Relaxed point defects in HgGe2BeAs4 (I-4)

Each is one defect in a periodic cell, named by the atoms that it adds and removes. Nearby atoms may have rearranged, and its site needn't be the most stable one. Unless it was free, the lattice is the bulk crystal's, which may come from another functional.

One interstitial H atom (As24Be6Ge12HHg6, charge +1), loosely relaxed in r2SCAN+rVV10:
49
Lattice="2.8186 -8.4557 -5.5817 2.8186 8.4557 -5.5817 8.4557 -2.8186 5.5817" pbc="T T T"
Be 5.702 -2.816 -8.387
Ge 8.588 -0.04 -8.273
As 4.402 -4.186 -7.094
As 6.947 -1.417 -7.077
As 4.409 1.414 -7.089
Ge 5.713 -5.603 -5.644
Hg 2.852 -2.784 -5.569
Hg 8.506 -2.824 -5.568
Ge 5.677 0.006 -5.586
Hg 2.858 2.827 -5.587
H 3.679 -7.88 -4.654
As 7.081 -4.364 -4.058
As 4.27 -1.256 -4.065
As 9.894 -1.265 -4.059
As 7.084 1.267 -4.066
As 4.257 4.359 -4.06
As 12.694 -4.397 -4.042
As 4.437 -6.775 -3.9
Be 2.822 -5.603 -2.756
Be 8.494 -5.636 -2.801
Ge 5.677 -2.801 -2.784
Ge 11.306 -2.807 -2.784
Be 2.85 0.015 -2.823
Be 8.484 0 -2.803
Ge 5.681 2.814 -2.789
As 9.657 -9.757 -1.619
As 1.596 -1.419 -1.556
As 7.234 -6.988 -1.456
As 4.101 -4.19 -1.499
As 9.753 -4.231 -1.515
As 7.222 -1.389 -1.51
As 4.127 1.386 -1.522
As 9.755 1.391 -1.518
As 7.224 4.233 -1.513
Hg 10.9 5.357 -0.398
Ge 8.476 -8.432 0.023
Hg 5.623 -5.595 0.026
Ge 2.817 -2.805 0.009
Ge 8.485 -2.813 -0.021
Hg 5.675 0.006 0.013
Ge 8.474 2.795 -0.017
As 9.926 -7.191 1.502
As 7.091 -4.085 1.504
As 4.268 -1.559 1.496
As 9.906 -1.553 1.494
As 7.075 1.551 1.515
Be 5.647 -2.843 2.743
Ge 8.49 -5.668 2.761
Ge 8.533 0.024 2.758

One interstitial H atom (As24Be6Ge12HHg6, charge -1), loosely relaxed in r2SCAN+rVV10:
49
Lattice="2.8186 -8.4557 -5.5817 2.8186 8.4557 -5.5817 8.4557 -2.8186 5.5817" pbc="T T T"
Be 5.639 -2.804 -8.41
As 4.407 1.388 -7.154
As 4.375 -4.183 -7.106
As 6.93 -1.437 -7.107
Ge 5.634 -5.626 -5.616
Hg 8.497 -2.847 -5.587
Ge 5.658 -0.014 -5.622
Hg 2.992 2.765 -5.526
As 4.243 -6.911 -4.082
As 7.038 -4.375 -4.083
As 12.688 -4.365 -4.115
As 4.227 -1.26 -4.099
As 9.873 -1.256 -4.088
As 7.044 1.3 -4.116
As 4.285 4.421 -4.078
As 9.781 -6.855 -3.973
Be 2.823 -5.634 -2.862
Be 8.334 -0.069 -2.878
Ge 5.664 -8.454 -2.789
Ge 5.585 -2.868 -2.816
Ge 11.268 -2.831 -2.818
Be 2.872 0.016 -2.805
Ge 5.676 2.85 -2.799
Be 8.381 -5.625 -2.737
Ge 11.187 2.737 -2.595
As 1.628 -1.391 -1.579
As 7.083 -1.424 -1.561
As 9.744 -9.861 -1.501
As 4.074 -4.284 -1.519
As 9.692 -4.209 -1.52
As 4.109 1.448 -1.538
As 7.261 4.25 -1.543
As 7.15 -7.029 -1.448
As 9.344 0.941 -1.133
Hg 0.072 -0.027 -0.053
H 8.493 0.103 -0.132
Ge 8.496 -8.427 0.007
Hg 11.233 -5.627 -0.001
Ge 2.858 -2.78 -0.05
Ge 8.449 -2.763 -0.03
Hg 5.621 0.057 0.016
Ge 8.377 2.798 0.041
Hg 5.698 -5.512 0.099
As 9.871 -7.155 1.543
As 9.901 -1.557 1.541
As 4.263 -1.546 1.512
As 7.165 -4.024 1.567
Be 5.696 -2.792 2.738
Ge 8.467 0.02 2.795

One interstitial H atom (As24Be6Ge12HHg6, charge -3), loosely relaxed in r2SCAN+rVV10:
49
Lattice="2.8186 -8.4557 -5.5817 2.8186 8.4557 -5.5817 8.4557 -2.8186 5.5817" pbc="T T T"
Be 5.63 -2.815 -8.406
Ge 8.466 -0.001 -8.355
As 4.451 1.357 -7.176
As 4.384 -4.185 -7.099
As 6.929 -1.484 -7.126
Ge 5.659 -5.627 -5.628
Hg 8.535 -2.843 -5.569
Ge 5.701 -0.033 -5.631
Hg 3.013 2.714 -5.559
As 4.248 -6.899 -4.09
As 7.055 -4.379 -4.075
As 12.799 -4.421 -4.136
As 4.232 -1.224 -4.093
As 9.792 -1.161 -4.071
As 7.115 1.219 -4.111
As 4.189 4.467 -4.103
As 9.76 -6.784 -3.963
Ge 11.278 -2.837 -2.917
Ge 5.69 2.864 -2.89
Be 2.821 -5.634 -2.845
Ge 5.566 -2.883 -2.83
Be 8.305 -0.084 -2.809
Be 2.908 0.025 -2.799
Be 8.365 -5.598 -2.735
Ge 11.188 2.73 -2.573
As 1.644 -1.366 -1.619
As 4.124 1.453 -1.558
As 9.688 -9.85 -1.486
As 7.151 -6.99 -1.474
As 4.036 -4.287 -1.49
As 9.682 -4.223 -1.549
As 7.069 -1.465 -1.524
As 7.282 4.248 -1.538
As 9.315 0.912 -1.091
Hg 0.077 0.001 -0.094
Ge 8.45 -8.398 0.014
Hg 11.241 -5.599 -0.007
Ge 2.803 -2.765 -0.044
Ge 8.471 -2.807 -0.021
Hg 5.624 0.083 0.039
H 8.492 0.096 -0.049
Hg 5.687 -5.511 0.114
Ge 8.404 2.817 0.057
As 9.871 -7.149 1.542
As 9.939 -1.614 1.543
As 4.24 -1.546 1.515
As 7.154 -4.02 1.594
Be 5.675 -2.789 2.766
Ge 8.461 0.015 2.759
